Relaxed surfaces of MgPbO3 (R-3)

Miller indices refer to the conventional cell with roughly a = 5.4 Å, c = 14.4 Å. A slab's termination, or an adsorbate's site, needn't be the most stable one. Unless it was free, the lattice is the bulk crystal's, which may come from another functional.

A (0001) slab (6 Mg, 18 O and 6 Pb atoms), relaxed in r2SCAN:
30
Lattice="5.4323 0 0 -2.7162 4.7045 0 0 0 28.152" pbc="T T F"
Mg 0 0 7.868
O 3.552 0.113 8.082
O 1.038 1.572 8.082
O 3.559 3.019 8.082
Pb 0 3.136 9.015
Pb 2.716 1.568 9.516
O -0.805 1.688 10.52
O 1.657 3.163 10.52
O -0.852 4.558 10.52
Mg 0 0 11.44
Mg 0 3.136 12.002
O 0.754 1.42 12.869
O -1.863 3.342 12.869
O 1.109 4.647 12.869
Pb 2.716 1.568 13.661
Pb 0 0 14.491
O 1.962 0.148 15.283
O 4.323 1.625 15.283
O 1.863 2.931 15.283
Mg 0 3.136 16.15
Mg 2.716 1.568 16.712
O 0.852 1.715 17.632
O -1.657 3.11 17.632
O 0.805 4.585 17.632
Pb 0 0 18.636
Pb 0 3.136 19.137
O -0.836 1.455 20.07
O 1.873 3.253 20.07
O -1.038 4.7 20.07
Mg 2.716 1.568 20.284

A (01-15) slab (10 Mg, 30 O and 10 Pb atoms), relaxed in r2SCAN:
50
Lattice="5.4323 0 0 2.7162 9.1785 0 0 0 26.489" pbc="T T F"
O 3.031 7.252 7.062
O 4.438 1.685 7.642
Mg 5.292 3.387 7.982
Pb 2.735 9.104 7.974
O 6.164 5.156 8.211
O 1.917 0.446 8.587
Pb 2.63 5.976 8.702
O 3.654 4.079 8.833
Mg 2.765 2.195 9.048
O 7.237 7.949 9.518
O 0.863 2.917 9.664
O 4.273 6.779 10.092
Mg 5.379 8.537 10.123
Pb 5.424 5.017 10.304
O 3.529 1.314 10.68
O 1.939 5.542 10.915
Pb 5.471 1.886 11.324
Mg 2.678 7.48 11.417
O 1.099 0.055 11.458
O 4.588 3.905 11.907
O 6.248 8.096 12.09
Mg 2.705 4.517 12.547
O 1.629 2.753 12.649
Pb 2.742 0.93 12.762
O 3.479 6.456 13.063
O 4.67 1.528 13.425
Pb 5.407 7.054 13.727
O 6.519 5.231 13.84
Mg 5.443 3.468 13.942
O 4.617 9.068 14.399
O 3.56 4.079 14.582
O 7.049 7.93 15.031
Mg 5.471 0.505 15.072
Pb 2.678 6.098 15.165
O 0.777 2.443 15.574
O 4.619 6.671 15.809
Pb 2.725 2.967 16.185
O 3.876 1.205 16.397
Mg 5.486 8.627 16.365
O 1.853 5.068 16.824
O 0.911 0.036 16.971
Mg 5.384 5.79 17.441
O 4.494 3.906 17.656
Pb 5.518 2.009 17.787
O 6.231 7.539 17.902
O 1.984 2.828 18.278
Mg 2.856 4.598 18.506
Pb 2.698 8.059 18.515
O 3.71 6.299 18.847
O 5.118 0.733 19.427

A (01-12) slab (6 Mg, 18 O and 6 Pb atoms), relaxed in r2SCAN:
30
Lattice="5.4323 0 0 0 5.7098 0 0 0 24.6825" pbc="T T F"
O 3.506 1.031 7.272
O 4.623 3.962 7.256
Pb 5.329 2.045 7.577
Mg 2.878 4.831 7.704
O 1.081 0.407 8.294
O 1.647 3.326 8.33
Pb 2.693 1.7 9.247
Mg 0.011 4.518 9.173
O 4.65 2.48 9.646
O 3.558 5.307 9.581
O 0.776 4.29 11.116
O 1.859 1.447 11.188
Mg 5.422 2.293 11.524
Pb 2.717 5.066 11.499
O 4.321 0.725 12.312
O 3.827 3.483 12.371
Mg 2.727 1.916 13.159
Pb 5.431 4.853 13.183
O 0.857 2.762 13.495
O 1.94 5.629 13.566
O 3.498 1.729 15.037
O 4.59 4.612 15.101
Pb 0.023 2.508 15.436
Mg 2.705 5.4 15.51
O 1.069 0.883 16.352
O 1.635 3.801 16.389
Mg 5.27 5.088 16.978
Pb 2.82 2.164 17.106
O 3.526 0.247 17.427
O 4.643 3.177 17.411

A (11-26) slab (12 Mg, 36 O and 12 Pb atoms), relaxed in r2SCAN:
60
Lattice="7.8812 0 0 -3.7444 8.6319 0 0 0 24.2008" pbc="T T F"
O -1.179 4.86 7.164
O -2.426 7.46 7.203
O 3.979 0.007 7.456
Pb 1.787 0.819 7.455
O -0.252 1.528 7.511
Mg 5.75 0.843 7.714
O 1.835 5.891 7.76
Pb -0.152 6.583 7.753
O 2.733 2.551 8.015
Mg 3.694 6.71 8.035
Mg 2.067 4.258 8.986
Pb 6.006 4.273 9.043
O 2.91 8.25 9.047
O 5.472 2.197 9.123
O 4.051 5.119 9.158
O 1.69 0.626 9.679
Mg 3.577 1.681 9.741
O 0.187 3.673 9.739
O -0.942 6.244 9.747
Pb -0.214 1.593 9.753
O 2.907 3.186 10.822
O 1.821 5.673 10.855
O 4.037 0.087 10.978
Pb 2.182 7.738 10.963
Mg -1.671 7.753 10.968
O 5.84 4.176 11.354
Mg -0.078 5.064 11.383
Pb 3.918 5.065 11.426
O 4.294 7.167 11.525
O 6.86 1.099 11.641
O -0.761 6.674 12.56
O 1.804 0.607 12.676
Pb 2.181 2.709 12.775
Mg 6.176 2.709 12.818
O 0.258 3.597 12.847
Pb 3.917 0.036 13.237
Mg 7.77 0.021 13.233
O 2.061 7.686 13.222
O 4.277 2.101 13.346
O 3.191 4.588 13.379
Pb -1.569 6.181 14.447
O 7.041 1.529 14.453
O 5.912 4.1 14.462
Mg 2.522 6.092 14.46
O 4.408 7.147 14.522
O 2.047 2.655 15.043
O 0.626 5.576 15.078
Pb 0.093 3.501 15.158
Mg 4.031 3.516 15.215
O -0.556 8.155 15.154
Mg 2.405 1.063 16.166
O 3.366 5.222 16.185
Pb 6.251 1.191 16.448
O 4.264 1.882 16.44
Mg 0.349 6.931 16.486
O -1.53 6.246 16.69
Pb 4.311 6.954 16.746
O 2.12 7.766 16.745
O 0.644 0.313 16.997
O -0.604 2.914 17.037
